Relaxed crystal structures

La3CuHfS7 (P63), relaxed in r2SCAN:
{"group": "P6_3", "cell": {"a": 10.429, "c": 6.146}, "sites": [["La", "6c", 0.1448, 0.4061, 0], ["Hf", "2a", 0, 0, 0.2918], ["Cu", "2b", "1/3", "2/3", 0.3929], ["S", "2b", "1/3", "2/3", 0.7666], ["S", "6c", 0.0835, 0.2233, 0.5447], ["S", "6c", 0.0993, 0.5927, 0.2605]]}

La3CuGaS7 (P63), relaxed in r2SCAN:
{"group": "P6_3", "cell": {"a": 10.27, "c": 6.003}, "sites": [["La", "6c", 0.1339, 0.3695, 0], ["Cu", "2a", 0, 0, 0.0241], ["Ga", "2b", "1/3", "2/3", 0.4207], ["S", "2b", "1/3", "2/3", 0.7916], ["S", "6c", 0.0892, 0.246, 0.5136], ["S", "6c", 0.1009, 0.5838, 0.2706]]}

La3CuGaS7 (P63), relaxed in r2SCANh:
{"group": "P6_3", "cell": {"a": 10.269, "c": 5.981}, "sites": [["La", "6c", 0.1337, 0.3692, 0], ["Cu", "2a", 0, 0, 0.0245], ["Ga", "2b", "1/3", "2/3", 0.4208], ["S", "2b", "1/3", "2/3", 0.7926], ["S", "6c", 0.0893, 0.2464, 0.5136], ["S", "6c", 0.1012, 0.5842, 0.271]]}

La2Cu3As3 (P6322), relaxed in r2SCAN:
{"group": "P6_322", "cell": {"a": 7.236, "c": 8.164}, "sites": [["La", "2b", 0, 0, 0.25], ["La", "2c", "1/3", "2/3", 0.25], ["Cu", "6g", 0.3371, 0, 0], ["As", "6g", 0.6674, 0, 0]]}

LaCuBeAs2 (P3m1), relaxed in r2SCAN:
{"group": "P3m1", "cell": {"a": 4.089, "c": 6.839}, "sites": [["La", "1a", 0, 0, 0], ["As", "1b", "1/3", "2/3", 0.2884], ["As", "1c", "2/3", "1/3", 0.7307], ["Cu", "1b", "1/3", "2/3", 0.649], ["Be", "1c", "2/3", "1/3", 0.3936]]}

La3CuTiS7 (P63), relaxed in r2SCAN:
{"group": "P6_3", "cell": {"a": 10.359, "c": 5.965}, "sites": [["La", "6c", 0.1277, 0.3573, 0], ["Cu", "2a", 0, 0, 0.0275], ["Ti", "2b", "1/3", "2/3", 0.4194], ["S", "2b", "1/3", "2/3", 0.7957], ["S", "6c", 0.0879, 0.247, 0.5171], ["S", "6c", 0.1041, 0.5832, 0.2723]]}

La3CuBeS6 (P63), relaxed in r2SCAN:
{"group": "P6_3", "cell": {"a": 10.772, "c": 5.491}, "sites": [["La", "6c", 0.0879, 0.3433, 0], ["Cu", "2a", 0, 0, 0.0024], ["Be", "2b", "1/3", "2/3", 0.2296], ["S", "6c", 0.0659, 0.2349, 0.498], ["S", "6c", 0.1281, 0.613, 0.1866]]}
